Relaxed structures: Cmcm YSi(010) on Fm-3m TiN(100)

7 cells of YSi(010) on 13 of TiN(100), with [20-1] along [01-2]; the film is strained by +1.3% and +0.1% in the plane and −0.1% along its normal. The learned potential PET-MAD placed the film on the substrate, for up to three pairs of terminations. DFT then relaxed up to 6 Å on each side of the interface, with the rest of the substrate held and the rest of the film rigid, and the same atoms of each slab alone.

The interface (78 N, 42 Si, 78 Ti and 42 Y atoms), relaxed in r2SCAN+rVV10:
240
Lattice="2.9929 8.9787 0 -11.9716 2.9929 0 0 0 40.32" pbc="T T F"
N -11.97 2.992 6.939
N -8.977 2.993 6.939
N -5.984 2.993 6.939
N -2.991 2.993 6.939
N 0.001 2.993 6.939
N -8.977 5.985 6.939
N -5.984 5.985 6.939
N -2.991 5.985 6.939
N 0.001 5.985 6.939
N -8.977 8.978 6.939
N -5.984 8.978 6.939
N -2.991 8.978 6.939
N 0.001 8.978 6.939
Ti -4.489 1.494 7.122
Ti -1.496 1.494 7.122
Ti -10.475 4.487 7.122
Ti -7.482 4.487 7.122
Ti -4.489 4.487 7.122
Ti -1.496 4.487 7.122
Ti 1.497 4.487 7.122
Ti -7.482 7.48 7.122
Ti -4.489 7.48 7.122
Ti -1.496 7.48 7.122
Ti 1.496 7.48 7.122
Ti -7.482 10.473 7.122
Ti -4.489 10.473 7.122
N -4.49 1.495 9.103
N -1.497 1.495 9.103
Ti -8.981 2.991 9.123
Ti -5.988 2.991 9.123
Ti -2.995 2.991 9.123
Ti -0.002 2.991 9.123
N -10.475 4.488 9.103
N -7.482 4.488 9.103
N -4.49 4.488 9.103
N -1.497 4.488 9.103
N 1.496 4.488 9.103
Ti -8.981 5.984 9.123
Ti -5.988 5.984 9.123
Ti -2.995 5.984 9.123
Ti -0.002 5.984 9.123
N -7.482 7.481 9.103
N -4.49 7.48 9.103
N -1.497 7.481 9.103
N 1.496 7.481 9.103
Ti -8.981 8.977 9.123
Ti -5.988 8.977 9.123
Ti -2.995 8.977 9.123
Ti -0.002 8.977 9.123
Ti 2.991 8.977 9.123
N -7.482 10.473 9.103
N -4.49 10.473 9.103
Ti -4.492 1.496 11.203
Ti -1.499 1.496 11.203
N -8.979 2.992 11.232
N -5.986 2.992 11.232
N -2.993 2.992 11.232
N 0 2.992 11.232
Ti -10.478 4.489 11.203
Ti -7.485 4.489 11.203
Ti -4.492 4.489 11.203
Ti -1.499 4.489 11.203
Ti 1.494 4.489 11.203
N -8.979 5.984 11.232
N -5.986 5.984 11.232
N -2.993 5.985 11.232
N 0 5.984 11.232
Ti -7.485 7.482 11.203
Ti -4.492 7.482 11.203
Ti -1.499 7.482 11.203
Ti 1.494 7.482 11.203
N -8.979 8.977 11.232
N -5.986 8.977 11.232
N -2.993 8.977 11.232
N 0 8.977 11.232
N 2.992 8.977 11.232
Ti -7.485 10.475 11.203
Ti -4.492 10.475 11.203
N -4.491 4.489 13.242
N -4.488 1.487 13.291
N -1.492 1.484 13.325
Ti -5.999 2.984 13.321
Ti -2.986 2.979 13.321
N -10.48 4.487 13.329
N -7.491 4.493 13.279
N -1.49 4.486 13.287
N 1.498 4.493 13.335
Ti -5.995 5.999 13.322
Ti -2.982 5.994 13.328
N -7.49 7.495 13.326
N -4.493 7.49 13.293
N -1.49 7.481 13.319
N -4.498 10.474 13.312
Ti -8.994 2.988 13.374
Ti 0.005 2.987 13.358
Ti -8.987 5.993 13.358
Ti 0.011 5.991 13.379
N 1.501 7.479 13.365
Ti -8.983 8.989 13.392
Ti -5.998 8.994 13.375
Ti -2.994 8.976 13.354
Ti 0.01 8.962 13.376
N -7.491 10.477 13.363
Ti -8.979 11.959 13.393
Ti -4.487 4.492 15.284
Ti -4.507 1.464 15.388
N -5.994 2.992 15.358
N -2.998 2.972 15.364
N -0.006 2.982 15.43
Ti -7.497 4.496 15.36
Ti -1.485 4.486 15.376
N -8.974 6.002 15.429
N -5.984 6.007 15.364
N -2.985 5.987 15.373
Ti -4.473 7.51 15.394
N -2.994 8.978 15.431
Ti -4.513 10.484 15.443
Ti -1.514 1.454 15.466
N -8.99 2.996 15.482
Ti -10.487 4.474 15.47
N 0.009 5.983 15.499
Ti -10.464 7.501 15.484
Ti -7.467 7.527 15.471
Ti -1.479 7.469 15.459
N -5.987 8.998 15.502
N -0.003 8.958 15.506
N 2.984 8.968 15.545
Ti 1.499 7.473 15.603
N -8.974 8.991 15.551
Ti -7.491 10.485 15.593
Ti -3.081 3.016 17.294
Ti -5.954 3.077 17.287
Ti -3.034 5.892 17.315
Ti -5.905 5.954 17.296
Ti -0.059 3.002 17.391
N -4.495 4.486 17.385
Ti -8.913 5.967 17.39
Ti -3 8.987 17.414
Ti -8.886 3.106 17.508
N -7.408 4.536 17.529
Ti -0.093 5.87 17.542
Ti -0.02 0.124 17.634
N -4.555 1.552 17.594
N -1.575 4.431 17.558
N -4.434 7.432 17.6
Ti -5.874 8.937 17.558
Ti -0.117 9.041 17.567
N -1.582 1.556 17.662
N -10.456 4.56 17.663
N -10.487 7.411 17.674
N -7.392 7.424 17.671
N -1.572 7.432 17.683
Ti -8.95 8.865 17.651
N -4.42 10.534 17.668
N 1.448 7.465 17.757
N -7.431 10.504 17.752
Y -6.248 2.01 19.987
Y -2.113 2.564 19.999
Y -10.46 6.06 19.981
Y -6.812 6.568 20.009
Y -2.665 7.074 19.987
Y 1.172 7.394 20.075
Y -7.115 10.658 20.071
Si -4.464 4.558 20.61
Si -8.357 4.044 20.715
Si -0.574 5.063 20.733
Si -4.979 8.789 20.736
Si -0.947 9.283 20.736
Si -0.13 0.66 20.798
Si -8.806 8.434 20.805
Si -6.384 4.31 22.24
Si -2.548 4.796 22.246
Si -10.213 3.885 22.316
Si 1.283 5.214 22.329
Si -6.84 8.595 22.349
Si -2.965 9.04 22.326
Si 0.908 9.483 22.343
Y -4.236 2.43 22.927
Y -4.689 6.674 22.933
Y -0.389 2.861 22.962
Y -8.543 6.238 22.967
Y -0.825 7.146 22.993
Y -8.954 10.536 23.035
Y -5.108 10.935 22.986
Y -10.236 3.91 25.287
Y -6.388 4.338 25.287
Y -2.54 4.765 25.287
Y 1.308 5.193 25.287
Y -6.815 8.613 25.287
Y -2.967 9.041 25.287
Y 0.881 9.468 25.287
Si -4.25 2.413 25.962
Si -0.402 2.841 25.962
Si -8.525 6.261 25.962
Si -4.678 6.689 25.962
Si -0.83 7.116 25.962
Si -8.953 10.537 25.962
Si -5.105 10.965 25.962
Si -6.174 2.199 27.562
Si -2.326 2.627 27.562
Si -10.45 6.047 27.562
Si -6.602 6.475 27.562
Si -2.754 6.902 27.562
Si 1.094 7.33 27.562
Si -7.029 10.75 27.562
Y -0.188 0.703 28.237
Y -8.312 4.123 28.237
Y -4.464 4.551 28.237
Y -0.616 4.978 28.237
Y -8.739 8.399 28.237
Y -4.891 8.826 28.237
Y -1.043 9.254 28.237
Y -6.177 2.199 30.534
Y -2.329 2.627 30.534
Y -10.452 6.047 30.534
Y -6.604 6.475 30.534
Y -2.756 6.902 30.534
Y 1.092 7.33 30.534
Y -7.032 10.751 30.534
Si -0.193 0.705 31.236
Si -8.316 4.126 31.236
Si -4.468 4.553 31.236
Si -0.62 4.981 31.236
Si -8.744 8.402 31.236
Si -4.896 8.829 31.236
Si -1.048 9.257 31.236
Si -10.242 3.913 32.807
Si -6.394 4.34 32.807
Si -2.546 4.768 32.807
Si 1.302 5.196 32.807
Si -6.822 8.616 32.807
Si -2.974 9.044 32.807
Si 0.874 9.471 32.807
Y -4.258 2.418 33.4
Y -0.41 2.845 33.4
Y -8.533 6.266 33.4
Y -4.685 6.693 33.4
Y -0.837 7.121 33.4
Y -8.961 10.542 33.4
Y -5.113 10.969 33.4

The strained slab of Cmcm YSi(010) alone (42 Si and 42 Y atoms), relaxed in r2SCAN+rVV10:
84
Lattice="2.9929 8.9787 0 -11.9716 2.9929 0 0 0 26.88" pbc="T T F"
Y -6.166 2.212 6.792
Y -2.318 2.64 6.792
Y -10.442 6.06 6.792
Y -6.594 6.488 6.792
Y -2.746 6.915 6.792
Y 1.102 7.343 6.792
Y -7.022 10.763 6.792
Si -0.181 0.716 7.364
Si -8.304 4.136 7.364
Si -4.456 4.564 7.364
Si -0.608 4.991 7.364
Si -8.732 8.412 7.364
Si -4.884 8.839 7.364
Si -1.036 9.267 7.364
Si -10.229 3.922 8.98
Si -6.381 4.349 8.98
Si -2.533 4.777 8.98
Si 1.315 5.205 8.98
Si -6.808 8.625 8.98
Si -2.96 9.053 8.98
Si 0.888 9.48 8.98
Y -4.242 2.425 9.652
Y -0.394 2.853 9.652
Y -8.518 6.273 9.652
Y -4.67 6.701 9.652
Y -0.822 7.129 9.652
Y -8.945 10.549 9.652
Y -5.097 10.977 9.652
Y -10.226 3.921 11.966
Y -6.378 4.348 11.966
Y -2.53 4.776 11.966
Y 1.318 5.203 11.966
Y -6.805 8.624 11.966
Y -2.958 9.051 11.966
Y 0.891 9.479 11.966
Si -4.24 2.424 12.64
Si -0.392 2.852 12.64
Si -8.515 6.272 12.64
Si -4.667 6.7 12.64
Si -0.82 7.127 12.64
Si -8.943 10.548 12.64
Si -5.095 10.975 12.64
Si -6.164 2.21 14.241
Si -2.316 2.638 14.241
Si -10.44 6.058 14.241
Si -6.592 6.485 14.241
Si -2.744 6.913 14.241
Si 1.104 7.341 14.241
Si -7.019 10.761 14.241
Y -0.178 0.714 14.915
Y -8.302 4.134 14.915
Y -4.454 4.562 14.915
Y -0.606 4.989 14.915
Y -8.729 8.41 14.915
Y -4.881 8.837 14.915
Y -1.033 9.265 14.915
Y -6.167 2.21 17.212
Y -2.319 2.638 17.212
Y -10.442 6.058 17.212
Y -6.594 6.486 17.212
Y -2.746 6.913 17.212
Y 1.102 7.341 17.212
Y -7.022 10.761 17.212
Si -0.183 0.716 17.914
Si -8.306 4.137 17.914
Si -4.458 4.564 17.914
Si -0.61 4.992 17.914
Si -8.734 8.412 17.914
Si -4.886 8.84 17.914
Si -1.038 9.267 17.914
Si -10.232 3.924 19.486
Si -6.384 4.351 19.486
Si -2.536 4.779 19.486
Si 1.312 5.206 19.486
Si -6.812 8.627 19.486
Si -2.964 9.054 19.486
Si 0.884 9.482 19.486
Y -4.248 2.429 20.079
Y -0.4 2.856 20.079
Y -8.523 6.277 20.079
Y -4.675 6.704 20.079
Y -0.827 7.132 20.079
Y -8.951 10.552 20.079
Y -5.103 10.98 20.079
